Relaxed point defects in Ti8C5 (R-3m)

Each is one defect in a periodic cell, named by the atoms that it adds and removes. Nearby atoms may have rearranged, and its site needn't be the most stable one. Unless it was free, the lattice is the bulk crystal's, which may come from another functional.

One interstitial He atom (C5HeTi8), relaxed in r2SCAN with the lattice free:
14
Lattice="-3.0674 1.7709 5.0729 -3.0674 -1.7709 -5.0729 0 -3.5419 5.0729" pbc="T T T"
C -3.067 -1.771 -5.051
C -3.067 -3.548 -2.523
C -4.607 -0.882 -2.523
C -1.528 -0.882 -2.523
Ti -3.067 -1.771 -1.419
He -3.067 -1.771 0.32
Ti -3.067 -3.628 1.393
Ti -4.676 -0.842 1.393
Ti -1.459 -0.842 1.393
C -3.067 -1.771 2.584
Ti -4.643 -2.68 3.761
Ti -1.492 -2.68 3.761
Ti -3.067 0.048 3.761
Ti -3.067 -1.771 6.474
